Relaxed surfaces of Te2Ni2CuCo3 (P3m1)

Miller indices refer to the conventional cell with roughly a = 4.0 Å, c = 9.6 Å. A slab's termination, or an adsorbate's site, needn't be the most stable one. Unless it was free, the lattice is the bulk crystal's, which may come from another functional.

A (0001) slab (3 Co, 1 Cu, 2 Ni and 2 Te atoms, net moment 5.6 μB), relaxed in RPBE with the first 4 atoms held:
8
Lattice="4.002 0 0 -2.001 3.4658 0 0 0 20.5497" pbc="T T F"
Te 2.001 1.155 5.862
Ni 0 2.311 6.945
Co 0 0 7.902
Co 2.001 1.155 8.545
Co 0 2.311 9.442
Cu 0 0 10.344
Ni 2.001 1.155 11.118
Te 0 2.311 12.192

A (0001) slab with H added as an adsorbate (9 Co, 3 Cu, 1 H, 6 Ni and 6 Te atoms, net moment 17.1 μB), relaxed in RPBE with the first 12 atoms held:
25
Lattice="0 6.9317 0 -6.003 3.4658 0 0 0 20.5497" pbc="T T F"
Te -2.001 1.155 5.862
Te -4.002 4.621 5.862
Te 0 4.621 5.862
Ni -4.002 2.311 6.945
Ni 0 2.311 6.945
Ni -2.001 5.776 6.945
Co 0 0 7.902
Co -2.001 3.466 7.902
Co -4.002 6.932 7.902
Co -2.001 1.155 8.545
Co -4.002 4.621 8.545
Co 0 4.621 8.545
Co -0.071 2.352 9.448
Co -1.93 5.817 9.448
Co -4.002 9.16 9.448
Cu -5.873 3.541 10.369
Cu -2.131 3.541 10.369
Cu -4.002 6.781 10.369
Ni -2.001 1.155 11.018
Ni 0 4.621 11.018
Ni -4.002 4.621 11.611
Te -0.124 2.382 12.207
Te -1.877 5.848 12.207
Te -4.002 9.099 12.207
H -4.002 4.621 13.086

A (0001) slab with H added as an adsorbate (9 Co, 3 Cu, 1 H, 6 Ni and 6 Te atoms, net moment 17 μB), relaxed in RPBE with the first 12 atoms held:
25
Lattice="0 6.9317 0 -6.003 3.4658 0 0 0 20.5497" pbc="T T F"
Te -4.002 2.311 5.858
Te 0 2.311 5.858
Te -2.001 5.776 5.858
Ni -2.001 1.155 6.931
Ni -4.002 4.621 6.931
Ni 0 4.621 6.931
Cu 0 0 7.708
Cu -2.001 3.466 7.708
Cu -4.002 6.932 7.708
Co -4.002 2.311 8.609
Co 0 2.311 8.609
Co -2.001 5.776 8.609
Co -3.962 4.598 9.517
Co 0 4.668 9.518
Co -2.041 8.064 9.517
Co 0 0.077 10.149
Co -1.936 3.427 10.148
Co -4.067 6.893 10.148
Ni -4.002 2.31 11.06
Ni -2.001 5.776 11.06
Ni 0 2.311 11.375
Te -3.906 4.566 12.2
Te 0 4.732 12.2
Te -2.097 8.032 12.2
H 0 2.312 12.857

A (0001) slab with H added as an adsorbate (9 Co, 3 Cu, 1 H, 6 Ni and 6 Te atoms, net moment 16.7 μB), relaxed in RPBE with the first 12 atoms held:
25
Lattice="0 6.9317 0 -6.003 3.4658 0 0 0 20.5497" pbc="T T F"
Te -4.002 2.311 5.858
Te 0 2.311 5.858
Te -2.001 5.776 5.858
Ni -2.001 1.155 6.931
Ni -4.002 4.621 6.931
Ni 0 4.621 6.931
Cu 0 0 7.708
Cu -2.001 3.466 7.708
Cu -4.002 6.932 7.708
Co -4.002 2.311 8.609
Co 0 2.311 8.609
Co -2.001 5.776 8.609
Co -2.019 1.165 9.489
Co -3.982 4.638 9.551
Co -0.005 4.595 9.551
Co -0.019 0.011 10.044
Co -2.01 3.437 10.186
Co -3.982 6.954 10.186
Ni -5.951 5.681 11.106
Ni -1.892 5.78 11.106
Ni -4.117 2.377 11.21
H -5.491 3.17 11.505
Te -2.042 1.179 12.168
Te -0.014 4.427 12.278
Te -3.841 4.73 12.278

A (0001) slab with CO added as an adsorbate (1 C, 9 Co, 3 Cu, 6 Ni, 1 O and 6 Te atoms, net moment 16.5 μB), relaxed in RPBE with the first 12 atoms held:
26
Lattice="0 6.9317 0 -6.003 3.4658 0 0 0 20.5497" pbc="T T F"
Te -4.002 2.311 5.858
Te 0 2.311 5.858
Te -2.001 5.776 5.858
Ni -2.001 1.155 6.931
Ni -4.002 4.621 6.931
Ni 0 4.621 6.931
Cu 0 0 7.708
Cu -2.001 3.466 7.708
Cu -4.002 6.932 7.708
Co -4.002 2.311 8.609
Co 0 2.311 8.609
Co -2.001 5.776 8.609
Co -2.001 1.155 9.52
Co -4.002 4.621 9.52
Co 0 4.621 9.52
Co 0 0 10.142
Co -2.001 3.466 10.142
Co -4.002 6.932 10.142
Ni -4.002 2.311 11.11
Ni -6.002 5.777 11.11
Ni -2.001 5.776 11.11
Te -2.001 1.155 12.192
Te -4.002 4.621 12.194
Te 0 4.621 12.194
C -1.897 1.095 16.852
O -1.106 0.639 17.535

A (0001) slab (9 Co, 3 Cu, 6 Ni and 6 Te atoms, net moment 16.5 μB), relaxed in RPBE with the first 12 atoms held:
24
Lattice="0 6.9317 0 -6.003 3.4658 0 0 0 20.5497" pbc="T T F"
Te -2.001 1.155 5.862
Te -4.002 4.621 5.862
Te 0 4.621 5.862
Ni -4.002 2.311 6.945
Ni 0 2.311 6.945
Ni -2.001 5.776 6.945
Co 0 0 7.902
Co -2.001 3.466 7.902
Co -4.002 6.932 7.902
Co -2.001 1.155 8.545
Co -4.002 4.621 8.545
Co 0 4.621 8.545
Co -4.002 2.311 9.445
Co 0 2.31 9.445
Co -2.001 5.776 9.445
Cu -6.002 3.466 10.344
Cu -2.002 3.467 10.344
Cu -4.002 6.931 10.344
Ni -2.001 1.156 11.122
Ni -4.002 4.621 11.122
Ni 0 4.62 11.122
Te -0.001 2.311 12.197
Te -2.001 5.777 12.194
Te -4.003 9.242 12.196
